Relaxed structures from a DFT study of Sb on B's site beside a vacancy of N in free-standing monolayer h-BN

They can include metastable forms and reference structures, such as a clean host or a free molecule. Learned potentials proposed many of the starting structures, and made any amorphous part.

A slab (B80N80Sb, charge +2, net moment 1 μB), relaxed in r2SCAN+rVV10:
161
Lattice="22.4948 0 0 -11.2474 19.4811 0 0 0 16" pbc="T T F"
B 9.998 0.001 7.121
B 12.497 0.002 7.113
B 14.994 0 7.136
N 9.996 1.444 7.133
N 12.499 1.444 7.125
B 11.248 2.165 7.135
B 13.748 2.166 7.144
N 0 14.43 7.136
N 2.5 14.429 7.142
B -1.25 15.152 7.134
B 1.251 15.152 7.127
N -1.25 16.595 7.119
N 1.25 16.595 7.111
N 3.75 16.594 7.136
B -2.498 17.317 7.131
B 0 17.316 7.11
B 2.499 17.316 7.116
N -2.499 18.76 7.13
N 0 18.76 7.109
N 2.5 18.76 7.113
B 7.502 0 7.159
N 7.493 1.444 7.175
N 15.002 1.445 7.153
B 6.247 2.167 7.227
B 8.747 2.166 7.159
B 16.249 2.167 7.204
N 6.244 3.607 7.239
N 8.746 3.608 7.176
N 11.248 3.609 7.153
N 13.749 3.609 7.164
N 16.251 3.607 7.219
B 7.499 4.33 7.208
B 9.997 4.331 7.17
B 12.498 4.331 7.164
B 14.996 4.33 7.193
N 7.498 5.772 7.216
N 9.998 5.773 7.188
N 12.498 5.773 7.183
N 14.998 5.772 7.205
B 6.251 6.495 7.239
B 8.749 6.495 7.206
B 11.248 6.494 7.194
B 13.746 6.495 7.199
B 16.245 6.495 7.23
N 6.249 7.936 7.234
N 8.749 7.938 7.22
N 11.248 7.938 7.217
N 13.747 7.938 7.216
N 16.246 7.936 7.229
B -5.001 8.659 7.238
B 5.002 8.659 7.239
B 7.5 8.659 7.229
B 9.998 8.66 7.231
B 12.498 8.66 7.23
B 14.995 8.659 7.227
N -4.999 10.101 7.227
N -2.5 10.1 7.227
N 0 10.1 7.23
N 2.5 10.1 7.224
N 5 10.101 7.223
N 7.5 10.103 7.239
N 14.995 10.103 7.241
B -6.249 10.823 7.235
B -3.75 10.822 7.216
B -1.25 10.823 7.212
B 1.251 10.823 7.209
B 3.751 10.822 7.21
B 6.25 10.823 7.229
N -6.25 12.266 7.241
N -3.749 12.265 7.197
N -1.249 12.264 7.179
N 1.25 12.264 7.175
N 3.75 12.265 7.186
N 6.25 12.266 7.229
B -5 12.986 7.213
B -2.499 12.986 7.176
B 0 12.986 7.162
B 2.5 12.986 7.166
B 5 12.986 7.199
N -4.999 14.429 7.207
N -2.499 14.429 7.155
N 5 14.429 7.189
B -3.749 15.15 7.17
B 3.75 15.15 7.152
B 6.248 15.147 7.239
N -3.749 16.594 7.156
N 6.248 16.591 7.237
B -4.998 17.314 7.195
B 4.999 17.314 7.17
N -4.995 18.76 7.186
N 4.996 18.76 7.159
B 6.236 19.478 7.229
N 4.987 1.443 7.281
N 17.509 1.444 7.254
B 18.743 2.169 7.346
N 18.754 3.604 7.333
B 5.003 4.332 7.284
B 17.492 4.332 7.267
N -2.498 5.77 7.341
N 2.498 5.77 7.349
N 4.997 5.77 7.273
N 17.498 5.77 7.261
B -1.254 6.502 7.342
B 1.254 6.502 7.345
B 3.754 6.496 7.294
B 18.741 6.497 7.287
N -3.749 7.935 7.261
N -1.25 7.936 7.293
N 1.251 7.936 7.294
N 3.75 7.935 7.264
B -2.501 8.66 7.261
B 0 8.66 7.273
B 2.502 8.66 7.261
N 9.999 10.103 7.263
N 12.497 10.103 7.263
B 8.75 10.826 7.266
B 11.248 10.825 7.291
B 13.745 10.826 7.269
N 8.751 12.269 7.303
N 13.745 12.269 7.31
B -7.499 12.987 7.287
B 7.5 12.987 7.275
N -7.499 14.431 7.315
N 7.5 14.431 7.298
B -6.247 15.147 7.26
N -6.246 16.591 7.262
B 7.491 17.305 7.345
N 7.476 18.753 7.326
B -6.235 19.478 7.258
B 3.752 2.169 7.368
N 3.742 3.603 7.351
B 2.512 4.34 7.394
B 19.983 4.34 7.383
B 0 4.356 7.449
N 0 5.775 7.385
N 11.248 12.269 7.353
B 9.999 12.991 7.37
B 12.497 12.991 7.375
B -8.747 15.149 7.421
B 8.747 15.149 7.406
B -7.489 17.305 7.371
N -7.475 18.753 7.355
N 2.468 1.43 7.5
N 20.027 1.43 7.48
B 1.287 2.209 7.535
B 21.209 2.209 7.526
N -1.238 3.606 7.472
N 1.238 3.606 7.478
N 10 14.436 7.46
N 12.495 14.436 7.467
N -8.743 16.593 7.488
N 8.744 16.593 7.468
B 11.248 15.157 7.562
B -8.695 19.448 7.59
B 8.695 19.448 7.566
B -9.975 17.304 7.74
B 9.975 17.305 7.727
N 11.247 16.604 7.755
N -9.865 18.733 7.943
N 9.864 18.734 7.925
Sb -0.007 0.356 8.891

A slab (B80N80Sb, charge +1), relaxed in r2SCAN+rVV10:
161
Lattice="22.4948 0 0 -11.2474 19.4811 0 0 0 16" pbc="T T F"
B 7.503 0 7.139
B 9.999 0.001 7.115
B 12.496 0.001 7.125
N 9.996 1.445 7.129
N 12.499 1.444 7.133
B 11.248 2.166 7.141
N -3.75 16.594 7.146
N -1.25 16.594 7.125
N 1.25 16.594 7.144
B -2.499 17.315 7.123
B 0 17.316 7.124
N -2.499 18.76 7.115
N 0 18.76 7.113
N 2.5 18.76 7.138
B 14.992 -0.001 7.163
N 7.493 1.445 7.16
N 15.003 1.444 7.17
B 6.249 2.167 7.217
B 8.748 2.167 7.155
B 13.747 2.166 7.157
B 16.247 2.166 7.22
N 6.244 3.607 7.247
N 8.746 3.609 7.188
N 11.248 3.609 7.168
N 13.749 3.608 7.179
N 16.251 3.607 7.231
B 7.501 4.331 7.23
B 9.999 4.331 7.193
B 12.497 4.331 7.185
B 14.994 4.331 7.209
N 9.998 5.773 7.23
N 12.498 5.773 7.215
N 14.998 5.772 7.226
B 11.248 6.495 7.239
B 13.745 6.496 7.23
B 16.242 6.496 7.249
B -3.751 10.823 7.242
N -3.75 12.264 7.219
N -1.25 12.263 7.219
N 1.25 12.264 7.244
B -5 12.985 7.229
B -2.5 12.986 7.2
B 0 12.986 7.212
B 2.5 12.986 7.245
N -5 14.428 7.212
N -2.5 14.429 7.169
N 0 14.429 7.175
N 2.5 14.428 7.212
B -3.75 15.149 7.172
B 3.749 15.149 7.226
B -1.25 15.15 7.153
B 1.25 15.15 7.175
N 3.75 16.593 7.193
B -4.997 17.312 7.179
B 2.499 17.315 7.154
B 4.997 17.311 7.225
N -4.996 18.76 7.162
N 4.996 18.759 7.197
B -6.234 19.477 7.235
N 4.986 1.444 7.262
N 17.509 1.443 7.272
N 18.754 3.603 7.341
B 5.006 4.332 7.302
B 17.49 4.332 7.278
N 4.998 5.77 7.316
N 7.498 5.772 7.262
N 17.498 5.769 7.275
B 3.756 6.498 7.344
B 6.253 6.496 7.296
B 8.751 6.495 7.262
B 18.74 6.498 7.303
N -3.75 7.934 7.283
N -1.25 7.935 7.326
N 1.251 7.935 7.347
N 3.75 7.935 7.335
N 6.25 7.936 7.314
N 8.749 7.937 7.297
N 11.248 7.937 7.276
N 13.746 7.937 7.255
N 16.246 7.936 7.253
B -2.503 8.661 7.289
B 0 8.662 7.32
B 2.503 8.661 7.33
B 5.003 8.66 7.324
B 7.502 8.66 7.317
B 9.999 8.66 7.306
B 12.496 8.66 7.283
B 14.994 8.66 7.259
B 17.492 8.66 7.261
N -5 10.1 7.251
N -2.5 10.099 7.26
N 0 10.099 7.284
N 2.5 10.099 7.305
N 5 10.1 7.322
N 7.5 10.101 7.34
N 9.999 10.102 7.348
N 12.497 10.103 7.322
N 14.995 10.102 7.275
B -1.251 10.823 7.254
B 1.251 10.823 7.278
B 3.751 10.823 7.304
B 6.251 10.822 7.333
B 13.745 10.824 7.314
B 16.244 10.823 7.261
N -6.251 12.265 7.262
N 3.75 12.264 7.282
N 6.25 12.265 7.336
B 5 12.984 7.299
B 14.995 12.986 7.313
N -7.5 14.431 7.33
N 5 14.428 7.279
B -6.248 15.145 7.263
B 6.248 15.145 7.323
N -6.248 16.591 7.253
N 6.247 16.59 7.304
N -7.475 18.753 7.333
B 6.235 19.476 7.26
B 3.754 2.169 7.357
B 18.742 2.168 7.357
N 3.742 3.604 7.356
B 2.513 4.341 7.409
B 19.982 4.34 7.392
N -2.498 5.769 7.356
N 0 5.774 7.407
N 2.498 5.77 7.383
B -1.254 6.503 7.365
B 1.255 6.504 7.382
B 8.751 10.824 7.363
B 11.248 10.824 7.364
N 8.751 12.268 7.401
N 11.248 12.268 7.426
N 13.744 12.269 7.351
B 7.5 12.985 7.376
B 12.496 12.989 7.428
N 7.5 14.43 7.388
B -8.746 15.146 7.442
B -7.489 17.303 7.362
B 7.49 17.303 7.399
N 7.476 18.752 7.361
N 2.469 1.43 7.485
N 20.027 1.43 7.49
B 1.289 2.209 7.531
B 21.207 2.209 7.531
N -1.237 3.606 7.477
N 1.238 3.606 7.484
B 0 4.356 7.459
B 10 12.989 7.453
N 10.001 14.435 7.533
N 12.496 14.436 7.51
B 8.747 15.146 7.481
N -8.743 16.593 7.495
N 8.744 16.593 7.526
B 11.249 15.156 7.614
B -8.692 19.447 7.575
B 8.695 19.447 7.589
N 11.25 16.606 7.793
B -9.973 17.304 7.753
B 9.977 17.305 7.766
N -9.861 18.736 7.94
N 9.866 18.738 7.948
Sb 0.006 0.365 8.887

A slab (B80N80Sb, net moment 1 μB), relaxed in r2SCAN+rVV10:
161
Lattice="22.4948 0 0 -11.2474 19.4811 0 0 0 16" pbc="T T F"
B 10.001 -0.002 7.064
B 12.494 -0.002 7.064
N 7.51 1.444 7.11
N 10.001 1.444 7.064
N 12.494 1.444 7.067
N 14.986 1.444 7.117
B 8.755 2.168 7.096
B 11.248 2.169 7.076
B 13.74 2.169 7.103
N 8.752 3.613 7.129
N 11.248 3.614 7.111
N 13.743 3.613 7.141
B 10 4.337 7.142
B 12.495 4.337 7.149
N -1.247 16.586 7.121
N 1.248 16.586 7.115
B -2.496 17.31 7.122
B 0 17.31 7.094
B 2.496 17.31 7.114
N -2.492 18.755 7.084
N 0 18.755 7.061
N 2.493 18.755 7.081
B -3.737 19.478 7.112
B 3.738 19.479 7.111
N 5.024 1.443 7.248
B 6.266 2.167 7.183
B 16.229 2.168 7.194
N 6.256 3.612 7.217
N 16.239 3.612 7.235
B 7.505 4.336 7.19
B 14.99 4.336 7.208
N 7.502 5.778 7.24
N 9.999 5.781 7.199
N 12.496 5.781 7.206
B 8.751 6.503 7.245
B 11.248 6.504 7.231
N -2.497 14.421 7.228
N 0 14.419 7.198
N 2.498 14.421 7.214
B -3.746 15.144 7.235
B -1.248 15.143 7.179
B 1.249 15.143 7.172
B 3.747 15.145 7.217
N -3.743 16.587 7.177
N 3.744 16.587 7.163
B -4.991 17.31 7.214
B 4.992 17.31 7.202
N -4.981 18.754 7.166
N 4.982 18.755 7.161
N 17.471 1.444 7.254
B 5.011 4.332 7.323
B 17.484 4.333 7.343
N 5.004 5.773 7.348
N 14.993 5.778 7.261
B 6.254 6.498 7.306
B 13.744 6.503 7.259
B 16.241 6.498 7.33
N 6.252 7.94 7.338
N 8.751 7.945 7.303
N 11.248 7.947 7.296
N 13.745 7.945 7.316
B 7.501 8.666 7.337
B 9.999 8.671 7.328
B 12.496 8.671 7.336
N -3.747 12.258 7.337
N -1.248 12.254 7.305
N 1.249 12.253 7.296
N 3.748 12.258 7.316
B -4.997 12.984 7.346
B -2.497 12.978 7.29
B 0 12.977 7.265
B 2.498 12.978 7.275
B 4.998 12.984 7.323
N -4.995 14.425 7.307
N 4.996 14.425 7.284
B 6.245 15.15 7.333
N -6.238 16.59 7.318
N 6.239 16.59 7.301
B -6.222 19.476 7.252
B 6.223 19.477 7.251
B 3.793 2.167 7.396
B 18.702 2.167 7.405
N 3.764 3.607 7.423
N 18.731 3.608 7.437
N 17.491 5.773 7.373
B 3.753 6.487 7.424
B 18.742 6.487 7.447
N -3.75 7.929 7.433
N 3.75 7.929 7.408
N 16.244 7.94 7.362
B -2.498 8.647 7.448
B 2.499 8.646 7.428
B -5 8.657 7.396
B 5 8.657 7.37
B 14.994 8.666 7.357
N -4.999 10.099 7.391
N -2.498 10.089 7.4
N 0 10.086 7.4
N 2.498 10.089 7.381
N 5 10.099 7.367
N 7.501 10.109 7.372
N 9.999 10.113 7.39
N 12.496 10.113 7.399
N 14.994 10.109 7.393
B -6.249 10.826 7.393
B -3.747 10.816 7.377
B -1.248 10.811 7.37
B 1.249 10.811 7.36
B 3.748 10.816 7.355
B 6.25 10.826 7.37
B 8.751 10.837 7.402
B 11.248 10.84 7.43
B 13.745 10.836 7.42
N -6.249 12.268 7.393
N 6.25 12.269 7.368
N 8.751 12.28 7.446
B -7.499 12.997 7.435
B 7.5 12.997 7.411
N -7.497 14.439 7.441
N 7.498 14.439 7.419
B -6.244 15.149 7.355
B -7.484 17.312 7.429
B 7.484 17.312 7.418
N -7.453 18.752 7.386
N 7.454 18.753 7.383
N -2.503 5.758 7.538
N 2.504 5.758 7.521
N -1.248 7.917 7.501
N 1.249 7.917 7.489
B 0 8.643 7.468
N 11.248 12.282 7.502
N 13.745 12.28 7.466
B 10 13.01 7.514
B 12.495 13.01 7.525
B -8.745 15.169 7.541
B 8.746 15.17 7.526
N 2.563 1.437 7.581
N 19.932 1.438 7.584
B 2.516 4.318 7.567
B 19.98 4.318 7.579
N 0.001 5.74 7.64
B -1.25 6.475 7.568
B 1.251 6.475 7.558
N 10 14.454 7.593
N 12.496 14.454 7.603
N -8.738 16.61 7.578
N 8.739 16.61 7.568
B -8.676 19.458 7.641
B 8.677 19.458 7.64
B 11.247 15.191 7.684
N -1.266 3.581 7.771
N 1.267 3.581 7.766
B 0.001 4.299 7.752
N 11.247 16.635 7.843
B -9.975 17.356 7.814
B 9.976 17.356 7.81
B 1.379 2.159 7.869
B 21.116 2.159 7.871
N -9.865 18.775 7.968
N 9.865 18.774 7.967
Sb 0 0.55 8.939

A slab (B80N80Sb, net moment 1 μB), relaxed in r2SCAN+rVV10:
161
Lattice="22.4948 0 0 -11.2474 19.4811 0 0 0 16" pbc="T T F"
B 12.506 0.001 6.947
N 1.255 16.602 6.942
B 0.001 17.321 6.94
B 2.511 17.32 6.947
N 0 18.765 6.94
N 2.515 18.764 6.939
B 7.476 0 7.007
B 9.99 0.001 6.963
B 15.021 0 6.961
N 7.465 1.443 7.037
N 9.988 1.443 6.994
N 12.508 1.443 6.976
N 15.031 1.443 6.986
B 8.727 2.159 7.038
B 11.248 2.16 7.007
B 13.769 2.159 7
B 16.296 2.157 7.031
N 13.762 3.601 7.048
N -1.251 12.275 7.049
B 0.001 12.996 7.025
N -2.505 14.438 7.017
N 0.001 14.439 6.984
N 2.506 14.437 7.006
B -3.759 15.157 7.044
B -1.253 15.159 6.981
B 1.254 15.159 6.973
B 3.76 15.156 7.023
N -3.763 16.6 7.013
N -1.254 16.602 6.954
N 3.764 16.6 6.98
B -2.51 17.321 6.973
B 5.02 17.318 7.017
N -5.025 18.763 7.034
N -2.513 18.764 6.969
N 5.027 18.763 6.979
B 6.285 19.479 7.041
N 4.931 1.442 7.119
N 17.566 1.442 7.056
B 6.2 2.157 7.093
B 18.842 2.152 7.128
N 6.221 3.599 7.131
N 8.734 3.601 7.089
N 11.248 3.602 7.06
N 16.275 3.6 7.066
N 18.787 3.596 7.131
B 7.48 4.319 7.132
B 9.992 4.319 7.102
B 12.504 4.32 7.08
B 15.016 4.319 7.077
B 17.526 4.317 7.107
N 12.502 5.762 7.139
N 15.008 5.762 7.122
N 17.512 5.763 7.132
B 16.258 6.485 7.138
N -3.745 7.938 7.148
B -2.501 8.669 7.141
N -2.501 10.111 7.113
N 0 10.114 7.111
N 2.501 10.111 7.138
B -3.752 10.829 7.12
B -1.251 10.834 7.089
B 1.252 10.833 7.1
B 3.753 10.829 7.144
N -3.753 12.271 7.096
N 1.252 12.275 7.052
N 3.754 12.271 7.105
B -5.005 12.99 7.135
B -2.504 12.995 7.051
B 2.505 12.995 7.052
B 5.006 12.99 7.135
N -5.007 14.434 7.114
N 5.009 14.433 7.096
N 6.267 16.595 7.117
B -5.018 17.319 7.062
B -6.283 19.479 7.099
N 20.137 1.434 7.23
B -1.061 2.181 7.23
B 3.654 2.152 7.184
N -1.216 3.617 7.246
N 3.709 3.596 7.191
B -2.474 4.328 7.193
B 2.474 4.328 7.24
B 4.97 4.317 7.171
N -2.487 5.774 7.185
N 0 5.804 7.231
N 2.488 5.774 7.232
N 4.983 5.762 7.195
N 7.488 5.762 7.176
N 9.994 5.762 7.161
B -3.739 6.493 7.154
B -1.25 6.514 7.196
B 1.251 6.514 7.221
B 3.74 6.493 7.21
B 6.238 6.484 7.196
B 8.742 6.483 7.192
B 11.248 6.482 7.179
B 13.754 6.483 7.154
N 3.745 7.938 7.198
N 6.244 7.929 7.213
N 8.745 7.926 7.236
N 11.248 7.925 7.239
N 13.751 7.926 7.205
N 16.252 7.93 7.164
N -1.25 7.953 7.164
N 1.251 7.953 7.187
B -4.996 8.657 7.155
B 0 8.673 7.155
B 2.501 8.669 7.176
B 4.997 8.657 7.2
B 7.496 8.65 7.235
B 15 8.651 7.2
N -4.999 10.101 7.154
N 4.999 10.101 7.188
N 14.997 10.095 7.232
B 6.251 10.821 7.217
B 16.245 10.821 7.195
N -6.252 12.264 7.2
N 6.252 12.264 7.205
B -6.259 15.152 7.186
B 6.261 15.152 7.158
N -6.265 16.596 7.161
B 7.518 17.314 7.231
N -7.523 18.759 7.208
N 7.526 18.758 7.154
N 2.359 1.434 7.271
B 1.061 2.18 7.253
N 1.215 3.617 7.274
B 0 4.376 7.251
B 9.997 8.648 7.264
B 12.499 8.648 7.251
N 7.498 10.095 7.254
N 9.998 10.091 7.314
N 12.498 10.091 7.307
B 8.749 10.816 7.302
B 11.248 10.814 7.347
B 13.747 10.817 7.293
N 8.751 12.26 7.334
N 13.745 12.26 7.337
B 7.503 12.984 7.269
B 14.993 12.984 7.275
N -7.504 14.427 7.285
N 7.505 14.427 7.263
B -7.516 17.314 7.276
N 11.248 12.257 7.414
B 10 12.983 7.415
B 12.496 12.983 7.42
B 8.753 15.145 7.389
B 13.743 15.145 7.41
N -8.753 16.585 7.445
N 8.754 16.586 7.413
B 8.764 19.468 7.414
N 10 14.426 7.493
N 12.495 14.426 7.503
B -8.764 19.468 7.457
B 11.247 15.154 7.602
B -9.976 17.305 7.747
B 9.973 17.306 7.726
N 11.246 16.594 7.794
N 9.864 18.725 7.921
N -9.868 18.723 7.951
Sb -0.013 0.213 9.061

A slab (B80N80Sb, charge +1), relaxed in HSE06:
161
Lattice="22.4557 0 0 -11.2278 19.4472 0 0 0 16" pbc="T T F"
B 7.488 0.001 7.12
B 9.981 0.001 7.089
B 12.475 0.001 7.105
N 7.478 1.443 7.139
N 9.978 1.443 7.099
N 12.478 1.442 7.108
B 8.732 2.163 7.129
B 11.228 2.163 7.111
B 13.725 2.162 7.139
N 11.228 3.603 7.139
B -1.248 15.124 7.145
N -3.745 16.565 7.133
N -1.248 16.566 7.11
N 1.249 16.566 7.139
B -2.495 17.285 7.106
B 0 17.286 7.109
N -2.496 18.728 7.092
N 0 18.728 7.09
N 2.496 18.727 7.131
B 14.968 0 7.163
N 14.978 1.442 7.163
B 6.235 2.163 7.205
B 16.221 2.162 7.221
N 6.232 3.601 7.236
N 8.73 3.603 7.163
N 13.726 3.602 7.158
N 16.224 3.6 7.229
B 7.487 4.324 7.214
B 9.981 4.324 7.168
B 12.475 4.323 7.161
B 14.969 4.323 7.198
N 9.98 5.763 7.211
N 12.476 5.763 7.196
N 14.972 5.761 7.216
B 11.228 6.484 7.223
B 13.721 6.484 7.218
B 16.215 6.484 7.246
B -3.745 10.804 7.246
N -3.744 12.243 7.219
N -1.248 12.243 7.224
B -4.992 12.962 7.23
B -2.496 12.964 7.2
B 0 12.964 7.218
N -4.992 14.403 7.21
N -2.496 14.404 7.162
N 0 14.404 7.175
N 2.496 14.404 7.227
B -3.744 15.123 7.165
B 1.248 15.124 7.178
B 3.743 15.123 7.246
N 3.744 16.565 7.208
B -4.99 17.282 7.171
B 2.495 17.285 7.155
B 4.989 17.281 7.247
N -4.989 18.727 7.151
N 4.989 18.726 7.212
B -6.225 19.443 7.231
N 4.975 1.442 7.257
N 17.481 1.44 7.286
B 4.995 4.324 7.302
B 17.462 4.324 7.282
N 4.989 5.759 7.32
N 7.484 5.762 7.253
N 17.468 5.759 7.277
B 6.242 6.484 7.299
B 8.735 6.484 7.252
B 18.708 6.486 7.31
N -3.743 7.921 7.29
N -1.248 7.922 7.34
N 6.239 7.922 7.326
N 8.734 7.923 7.297
N 11.228 7.923 7.271
N 13.723 7.923 7.25
N 16.218 7.922 7.253
B -2.499 8.647 7.299
B 0 8.648 7.337
B 4.994 8.645 7.343
B 7.488 8.644 7.328
B 9.982 8.644 7.309
B 12.475 8.644 7.282
B 14.968 8.644 7.259
B 17.462 8.644 7.264
N -4.992 10.082 7.255
N -2.496 10.082 7.267
N 0 10.082 7.3
N 2.496 10.082 7.328
N 4.991 10.082 7.348
N 12.475 10.085 7.33
N 14.968 10.084 7.28
B -1.249 10.805 7.264
B 1.248 10.805 7.297
B 3.745 10.804 7.33
B 13.721 10.805 7.323
B 16.215 10.804 7.266
N -6.24 12.244 7.267
N 1.248 12.243 7.259
N 3.743 12.243 7.309
B 2.496 12.964 7.265
B 4.991 12.962 7.33
B 14.969 12.963 7.323
N -7.488 14.405 7.339
N 4.991 14.403 7.309
B -6.238 15.119 7.265
N -6.238 16.562 7.252
N 6.237 16.562 7.336
N -7.464 18.721 7.339
B 6.225 19.442 7.282
B 3.743 2.164 7.36
B 18.713 2.164 7.375
N 3.734 3.597 7.36
N 18.723 3.596 7.353
B 2.508 4.333 7.417
B 19.949 4.333 7.403
N -2.493 5.759 7.366
N 0 5.765 7.421
N 2.494 5.76 7.396
B -1.252 6.493 7.378
B 1.253 6.493 7.397
B 3.749 6.487 7.357
N 1.248 7.922 7.365
N 3.743 7.921 7.354
B 2.499 8.647 7.351
N 7.487 10.084 7.361
N 9.981 10.084 7.362
B 6.24 10.803 7.361
B 8.735 10.804 7.385
B 11.228 10.804 7.379
N 6.239 12.244 7.369
N 8.736 12.246 7.43
N 11.229 12.246 7.447
N 13.72 12.247 7.365
B 7.487 12.962 7.409
B 12.474 12.966 7.446
N 7.487 14.404 7.424
B 6.237 15.119 7.357
B -7.477 17.274 7.368
B 7.477 17.273 7.435
N 7.464 18.721 7.395
N 2.46 1.429 7.497
N 19.997 1.428 7.517
B 1.28 2.206 7.544
N -1.234 3.6 7.489
N 1.235 3.6 7.493
B 0 4.35 7.471
B 9.983 12.965 7.48
N 12.475 14.41 7.53
B -8.731 15.119 7.456
B 8.732 15.119 7.515
N -8.728 16.564 7.508
B 21.177 2.206 7.55
N 9.984 14.41 7.563
B 11.23 15.129 7.638
N 8.729 16.563 7.562
B -8.678 19.414 7.587
B 8.681 19.415 7.622
N 11.231 16.577 7.815
B -9.954 17.273 7.77
B 9.959 17.273 7.796
N -9.842 18.703 7.962
N 9.849 18.704 7.985
Sb 0.012 0.354 8.911

A slab (B80N80Sb, charge -1), relaxed in r2SCAN+rVV10:
161
Lattice="22.4948 0 0 -11.2474 19.4811 0 0 0 16" pbc="T T F"
N 7.512 1.444 7.023
N 10.002 1.444 6.974
N 12.494 1.444 6.977
N 14.984 1.444 7.033
B 8.753 2.168 7.016
B 11.248 2.168 6.996
B 13.742 2.168 7.025
N -1.247 16.583 7.035
N 1.248 16.583 7.028
B -2.497 17.308 7.033
B 0 17.307 7.001
B 2.498 17.308 7.026
N -2.492 18.753 6.985
N 0 18.753 6.96
N 2.493 18.753 6.983
B -3.742 19.477 7.02
B -1.247 19.478 6.966
B 1.248 19.478 6.966
B 3.742 19.478 7.023
B 6.263 2.166 7.114
B 16.232 2.167 7.129
N 8.752 3.614 7.07
N 11.248 3.614 7.051
N 13.743 3.614 7.084
B 7.501 4.335 7.149
B 9.999 4.337 7.095
B 12.497 4.337 7.103
N 0.001 14.416 7.145
B -1.248 15.14 7.116
B 1.249 15.14 7.106
N -3.742 16.585 7.099
N 3.743 16.585 7.088
B -4.995 17.31 7.141
B 4.995 17.311 7.135
N -4.981 18.753 7.082
N 4.981 18.754 7.083
N 5.031 1.444 7.179
N 17.464 1.445 7.192
N 6.257 3.614 7.171
N 16.238 3.614 7.191
B 14.994 4.335 7.169
N 7.502 5.779 7.221
N 9.999 5.781 7.173
N 12.496 5.781 7.182
N 14.993 5.779 7.242
B 8.749 6.503 7.23
B 11.248 6.505 7.216
B 13.746 6.503 7.245
B 0.001 12.974 7.241
B 2.498 12.976 7.244
N -2.495 14.418 7.178
N 2.497 14.418 7.158
N 4.994 14.424 7.236
B -3.746 15.144 7.178
B 3.748 15.144 7.157
B -6.23 19.476 7.191
B 6.23 19.477 7.197
B 5.005 4.329 7.314
B 17.49 4.33 7.335
B 6.25 6.497 7.306
B 16.245 6.497 7.327
N 6.251 7.941 7.344
N 8.75 7.947 7.299
N 11.248 7.948 7.296
N 13.745 7.947 7.314
B 7.5 8.667 7.338
B 9.999 8.673 7.33
B 12.497 8.673 7.339
N -3.745 12.257 7.324
N -1.247 12.252 7.296
N 1.249 12.251 7.284
N 3.746 12.257 7.294
N 6.248 12.269 7.349
B -4.996 12.985 7.324
B -2.496 12.977 7.266
B 4.997 12.985 7.292
N -4.993 14.424 7.265
B -6.245 15.153 7.314
B 6.246 15.153 7.293
N -6.236 16.589 7.262
N 6.236 16.59 7.254
B 3.793 2.163 7.378
B 18.702 2.163 7.392
N 3.769 3.61 7.432
N 18.726 3.61 7.45
N 5.005 5.774 7.358
N 17.49 5.774 7.38
N 3.749 7.928 7.441
N 16.244 7.941 7.363
B -4.997 8.655 7.406
B 4.997 8.655 7.386
B 14.996 8.667 7.357
N -4.997 10.099 7.396
N -2.496 10.087 7.419
N 0.001 10.084 7.431
N 2.497 10.087 7.403
N 4.998 10.099 7.371
N 7.501 10.11 7.371
N 9.999 10.116 7.397
N 12.496 10.115 7.407
N 14.995 10.11 7.395
B -6.247 10.828 7.393
B -3.745 10.814 7.382
B -1.247 10.808 7.386
B 1.248 10.808 7.376
B 3.746 10.814 7.357
B 6.248 10.828 7.364
B 8.75 10.841 7.404
B 11.248 10.846 7.438
B 13.746 10.841 7.424
N -6.247 12.269 7.382
N 8.75 12.283 7.442
B -7.498 13.002 7.423
B 7.499 13.002 7.395
N -7.494 14.44 7.418
N 7.496 14.44 7.394
B -7.487 17.318 7.393
B 7.488 17.319 7.389
N -7.451 18.754 7.354
N 7.452 18.754 7.357
B 3.749 6.481 7.457
B 18.747 6.481 7.474
N -3.748 7.928 7.456
N 1.248 7.913 7.546
B -2.494 8.641 7.48
B 0.001 8.637 7.518
B 2.496 8.64 7.467
N 11.248 12.286 7.506
N 13.746 12.282 7.465
B 10 13.021 7.512
B 12.496 13.02 7.524
B -8.745 15.181 7.525
B 8.746 15.181 7.511
N 2.593 1.443 7.607
N 19.902 1.443 7.617
B 2.51 4.305 7.629
B 19.986 4.305 7.643
N -2.504 5.756 7.587
N 2.505 5.756 7.573
B -1.246 6.461 7.633
B 1.247 6.461 7.626
N -1.247 7.913 7.552
N 9.999 14.459 7.585
N 12.497 14.459 7.595
N -8.734 16.613 7.561
N 8.735 16.613 7.555
B -8.688 19.46 7.649
N 0.001 5.727 7.726
B 11.248 15.211 7.675
B 8.688 19.46 7.655
N 11.247 16.643 7.828
B -9.975 17.386 7.811
B 9.975 17.385 7.81
N -1.286 3.574 7.905
N 1.288 3.574 7.898
B 0.001 4.267 7.882
N -9.871 18.785 7.977
N 9.871 18.784 7.981
B 1.428 2.125 8.071
B 21.069 2.125 8.077
Sb 0.003 0.712 9.04
